Relaxed point defects in ZnGaPS (R3m)

Each is one defect in a periodic cell, named by the atoms that it adds and removes. Nearby atoms may have rearranged, and its site needn't be the most stable one. Unless it was free, the lattice is the bulk crystal's, which may come from another functional.

Ga in place of one P atom (Ga13P11S12Zn12, charge -1, atomic moments summing to 0.6 μB), loosely relaxed in r2SCAN+rVV10:
48
Lattice="-7.6424 2.2062 -6.2576 -1.9106 -7.7216 -6.2576 -9.553 1.1031 6.2576" pbc="T T T"
Ga -9.536 -5.507 -10.229
Ga -9.546 -3.341 -9.361
S -3.859 -6.594 -7.127
S -13.373 -3.309 -7.06
S -5.718 -3.305 -7.07
S -7.637 -0.048 -7.127
S -9.539 -3.266 -7.004
Zn -15.312 -4.41 -6.235
Zn -11.445 -4.4 -6.237
Zn -7.638 -4.406 -6.229
Zn -3.818 -4.425 -6.202
Zn -13.363 -1.104 -6.223
Zn -9.548 -1.075 -6.207
Zn -5.738 -1.104 -6.201
P -15.274 -4.411 -3.914
P -11.45 -4.421 -3.907
P -7.615 -4.391 -3.894
P -3.789 -4.396 -3.872
P -17.195 -1.096 -3.914
P -13.37 -1.1 -3.889
P -9.559 -1.127 -3.879
P -5.7 -1.084 -3.871
P -11.492 2.221 -3.878
Ga -13.381 -5.506 -3.193
Ga -9.524 -5.498 -3.164
Ga -5.701 -5.489 -3.153
Ga -15.295 -2.208 -3.167
Ga -11.471 -2.227 -3.15
Ga -7.609 -2.184 -3.152
Ga -3.828 -2.212 -3.169
Ga -9.62 1.07 -3.168
Ga -13.396 1.108 -3.15
Ga -5.751 1.127 -3.108
S -9.578 -5.532 -0.835
S -11.461 -2.205 -0.812
S -7.636 -2.21 -0.802
S -3.815 -2.203 -0.806
S -13.373 1.1 -0.811
S -9.535 1.113 -0.811
S -5.688 1.095 -0.748
Zn -0.091 -0.056 -0.062
Zn -9.561 -3.336 0.022
Zn -11.457 0.004 0.023
Zn -7.62 0.005 0.019
Zn -3.796 -0.009 0.052
P -11.462 0 2.349
P -7.642 0.017 2.349
Ga -9.546 -1.113 3.063

Ga in place of one Zn atom (Ga13P12S12Zn11, charge +1), loosely relaxed in r2SCAN+rVV10:
48
Lattice="-7.6424 2.2062 -6.2576 -1.9106 -7.7216 -6.2576 -9.553 1.1031 6.2576" pbc="T T T"
Ga -9.561 -5.515 -12.472
P -9.546 -5.514 -10.144
Ga -9.554 -3.275 -9.4
S -3.791 -6.623 -7.052
S -13.387 -3.314 -7.06
S -9.551 -3.315 -7.065
S -5.742 -3.316 -7.059
S -7.641 0.037 -7.05
Zn -15.269 -4.439 -6.206
Zn -11.473 -4.419 -6.235
Zn -7.653 -4.425 -6.212
Zn -3.822 -4.377 -6.209
Zn -13.38 -1.112 -6.225
Zn -9.585 -1.116 -6.221
Zn -5.712 -1.123 -6.214
P -15.277 -4.412 -3.878
P -11.459 -4.404 -3.9
P -7.649 -4.416 -3.879
P -3.829 -4.411 -3.884
P -17.19 -1.098 -3.879
P -13.373 -1.102 -3.893
P -9.552 -1.109 -3.898
P -5.736 -1.112 -3.89
P -11.471 2.211 -3.897
Ga -13.353 -5.521 -3.182
Ga -9.563 -5.524 -3.175
Ga -9.58 1.09 -3.16
Ga -5.738 -5.517 -3.139
Ga -15.275 -2.202 -3.141
Ga -11.465 -2.199 -3.147
Ga -7.647 -2.211 -3.14
Ga -3.821 -2.204 -3.144
Ga -13.372 1.1 -3.146
Ga -5.7 1.08 -3.143
S -9.586 -5.531 -0.782
S -11.468 -2.201 -0.805
S -7.648 -2.219 -0.804
S -3.823 -2.208 -0.807
S -13.381 1.099 -0.805
S -9.543 1.105 -0.824
S -5.731 1.098 -0.809
Zn -11.46 0.009 0.018
Zn -7.648 -0.014 0.023
Zn -3.844 -0.02 0.038
Zn -9.57 -3.278 0.05
P -11.47 -0.002 2.353
P -7.637 -0.004 2.358
Ga -9.552 -1.084 3.078

Ga in place of one Zn atom (Ga13P12S12Zn11, charge -1), relaxed in r2SCAN+rVV10:
48
Lattice="-7.6424 2.2062 -6.2576 -1.9106 -7.7216 -6.2576 -9.553 1.1031 6.2576" pbc="T T T"
P -9.567 -5.522 -10.387
Ga -9.553 -3.376 -9.472
S -9.582 -3.425 -7.096
S -5.704 -3.29 -7.087
S -4.141 -6.529 -7.012
S -13.258 -3.304 -7.049
S -7.73 -0.332 -7.015
Zn -11.442 -4.493 -6.16
Zn -15.138 -4.407 -6.194
Zn -7.608 -4.388 -6.244
Zn -3.854 -4.395 -6.195
Zn -9.659 -1.264 -6.192
Zn -13.384 -1.108 -6.212
Zn -5.733 -1.138 -6.196
P -15.285 -4.413 -3.887
P -7.609 -4.394 -3.916
P -3.811 -4.399 -3.876
P -17.201 -1.101 -3.893
P -13.372 -1.105 -3.873
P -9.57 -1.131 -3.87
P -5.718 -1.096 -3.876
P -11.501 2.208 -3.871
P -11.465 -4.445 -3.809
Ga -15.29 -2.204 -3.162
Ga -9.528 1.122 -3.236
Ga -5.792 1.142 -3.212
Ga -9.497 -5.485 -3.076
Ga -5.712 -5.508 -3.138
Ga -11.471 -2.222 -3.105
Ga -7.626 -2.193 -3.142
Ga -3.817 -2.201 -3.11
Ga -13.39 1.099 -3.105
Ga -13.41 -5.513 -3.046
S -9.133 -5.279 -0.809
S -11.464 -2.222 -0.762
S -3.833 -2.21 -0.771
S -7.58 -2.107 -0.796
S -13.383 1.105 -0.763
S -9.593 1.081 -0.835
S -5.845 1.139 -0.837
Zn -9.47 -3.192 0.058
Zn -11.476 -0.01 0.074
Zn -4.009 -0.004 0.065
Zn -7.699 0.056 0.094
P -11.453 0.005 2.423
P -7.667 0.014 2.446
Ga -9.565 -1.136 3.209
Ga -9.489 1.132 5.632

S in place of one P atom (Ga24P23S25Zn24, charge +1), relaxed in r2SCAN+rVV10:
96
Lattice="3.8212 -11.0309 -6.2576 7.6424 -8.8247 6.2576 -9.553 -9.9278 0" pbc="T T T"
P -1.917 -20.942 -3.905
P -3.811 -17.666 -3.904
P 0.002 -17.643 -3.895
P 1.923 -14.35 -3.909
P 5.713 -14.352 -3.908
P -1.918 -14.347 -3.896
P 0.004 -11.021 -3.909
S 3.823 -11.033 -3.883
P 1.893 -7.733 -3.906
Ga -3.748 -22.108 -3.127
Ga -0.004 -22.067 -3.144
Ga 1.905 -18.754 -3.142
Ga -5.736 -18.67 -3.123
Ga -1.898 -18.742 -3.126
Ga 3.817 -15.462 -3.128
Ga -3.831 -15.444 -3.143
Ga -0.009 -15.439 -3.142
Ga 1.841 -12.179 -3.126
Ga -1.915 -12.141 -3.148
Ga -0.017 -8.821 -3.132
S 1.909 -25.362 -0.812
S -0.007 -22.062 -0.81
S 3.818 -22.06 -0.813
S -1.898 -18.755 -0.798
S 1.913 -18.755 -0.807
S 5.73 -18.754 -0.811
S 9.555 -18.751 -0.789
S -3.811 -15.452 -0.809
S 3.819 -15.453 -0.8
S 0.006 -15.442 -0.807
S 7.636 -15.44 -0.812
S -5.718 -12.139 -0.81
S -1.903 -12.136 -0.813
S 1.929 -12.126 -0.819
S 5.712 -12.126 -0.818
S -3.818 -8.824 -0.81
S -0.009 -8.821 -0.804
S 3.826 -8.848 -0.815
S -1.915 -5.518 -0.809
S 1.918 -5.526 -0.809
S 0.004 -2.213 -0.789
Zn -0.001 -26.454 0.017
Zn 3.817 -26.457 0.02
Zn 1.908 -23.156 0.028
Zn 5.721 -23.164 0.029
Zn -3.797 -19.851 0.045
Zn 0.014 -19.863 0.041
Zn 3.82 -19.858 0.032
Zn 7.63 -19.862 0.015
Zn 1.905 -16.557 0.044
Zn 5.732 -16.552 0.032
Zn -1.899 -16.549 0.04
Zn 3.821 -13.26 0.045
Zn -7.62 -13.247 0.015
Zn -3.808 -13.244 0.031
Zn -0.001 -13.241 0.031
Zn 7.641 -13.234 0.03
Zn -5.712 -9.938 0.02
Zn -1.918 -9.934 0.035
Zn 1.89 -9.918 0.037
Zn -3.827 -6.62 0.03
Zn -0.003 -6.614 0.031
Zn 3.834 -6.621 0.034
Zn -1.926 -3.316 0.015
P 1.908 -23.169 2.359
P -0.003 -19.859 2.371
P 3.823 -19.861 2.363
P -1.913 -16.55 2.37
P 1.905 -16.552 2.374
P 5.728 -16.547 2.362
P -3.825 -13.238 2.361
P -0.003 -13.237 2.36
P 3.819 -13.24 2.368
P 7.638 -13.241 2.362
P -1.921 -9.929 2.365
P 1.907 -9.928 2.362
P 5.731 -9.93 2.371
P -0.003 -6.625 2.362
P 3.818 -6.621 2.365
Ga 0.001 -24.264 3.11
Ga -1.911 -20.96 3.108
Ga 1.909 -20.962 3.108
Ga -0.006 -17.653 3.112
Ga 3.818 -17.654 3.109
Ga -3.822 -17.648 3.109
Ga -5.728 -14.339 3.107
Ga -1.913 -14.34 3.105
Ga 1.904 -14.342 3.109
Ga 5.729 -14.342 3.111
Ga -0.007 -11.031 3.109
Ga 3.815 -11.032 3.107
Ga 1.907 -7.723 3.11
S 1.908 -14.337 5.448
S 3.814 -11.034 5.446
S 0.006 -17.649 5.473
Zn -1.904 -18.757 6.204

P in place of one S atom (Ga24P25S23Zn24, charge -1), relaxed in r2SCAN+rVV10:
96
Lattice="3.8212 -11.0309 -6.2576 7.6424 -8.8247 6.2576 -9.553 -9.9278 0" pbc="T T T"
Zn 3.802 -11.043 -6.236
P -1.914 -20.958 -3.901
P -3.825 -17.649 -3.897
P -0.005 -17.643 -3.899
P -1.935 -14.353 -3.895
P 1.925 -14.352 -3.893
P 5.734 -14.342 -3.891
P -0.003 -11.012 -3.895
P 3.814 -11.031 -3.899
P 1.905 -7.717 -3.893
Ga -3.828 -22.058 -3.153
Ga -5.736 -18.751 -3.151
Ga -1.911 -18.748 -3.155
Ga -0.005 -15.427 -3.16
Ga -1.9 -12.142 -3.161
Ga 1.896 -12.141 -3.161
Ga -0.005 -22.056 -3.145
Ga 1.903 -18.747 -3.149
Ga -3.829 -15.441 -3.136
Ga 3.818 -15.445 -3.137
Ga -0.008 -8.824 -3.138
S 1.907 -25.36 -0.803
S -0.019 -22.055 -0.804
S 3.802 -22.063 -0.8
S 1.913 -18.753 -0.806
S -1.905 -18.743 -0.815
S 5.728 -18.73 -0.797
S 9.556 -18.728 -0.8
S -3.822 -15.45 -0.792
S 0.004 -15.443 -0.809
S 3.82 -15.437 -0.801
S 7.634 -15.432 -0.8
S -5.711 -12.137 -0.803
S -1.899 -12.138 -0.808
S 1.91 -12.13 -0.814
S 5.72 -12.125 -0.813
S -3.816 -8.823 -0.805
S 0.001 -8.825 -0.801
S 3.82 -8.828 -0.81
S -1.888 -5.532 -0.8
S 1.92 -5.522 -0.797
S 0.027 -2.218 -0.802
Zn 3.818 -26.475 0.027
Zn 1.903 -23.15 0.03
Zn 5.792 -23.134 0.006
Zn 3.838 -19.861 0.03
Zn 7.639 -19.92 0.013
Zn 0.001 -19.848 0.035
Zn -1.901 -16.543 0.041
Zn 1.914 -16.546 0.037
Zn 5.721 -16.545 0.038
Zn 9.547 -16.539 0.029
Zn -3.802 -13.241 0.041
Zn 0.012 -13.24 0.043
Zn 3.81 -13.234 0.04
Zn 7.622 -13.228 0.042
Zn -5.73 -9.925 0.025
Zn -1.906 -9.932 0.038
Zn 1.904 -9.929 0.04
Zn 5.739 -9.919 0.037
Zn -3.819 -6.601 0.021
Zn 0.004 -6.627 0.044
Zn -1.962 -3.28 0.014
Zn 1.924 -3.311 0.035
Zn 3.824 -6.631 0.052
P 1.903 -23.162 2.365
P -0.003 -19.853 2.366
P 3.822 -19.86 2.366
P -1.911 -16.545 2.372
P 1.911 -16.542 2.367
P 5.728 -16.543 2.368
P -3.824 -13.235 2.372
P 0.001 -13.232 2.374
P 3.821 -13.23 2.357
P 7.637 -13.234 2.372
P -1.914 -9.928 2.369
P 1.916 -9.933 2.356
P 5.724 -9.931 2.354
P 0.002 -6.622 2.373
P 3.819 -6.625 2.38
Ga 1.908 -20.953 3.111
Ga 3.819 -17.651 3.108
Ga 0.002 -17.645 3.112
Ga -1.908 -14.335 3.114
Ga 1.921 -14.33 3.12
Ga 5.717 -14.335 3.124
Ga 9.547 -14.336 3.118
Ga 0.008 -11.018 3.124
Ga 7.63 -11.021 3.12
Ga 1.906 -7.739 3.128
Ga 5.734 -7.735 3.123
Ga 3.818 -4.415 3.116
Ga 3.821 -11.03 3.197
S -0.008 -17.657 5.453
S 1.895 -14.356 5.453
P 3.828 -11.031 5.473
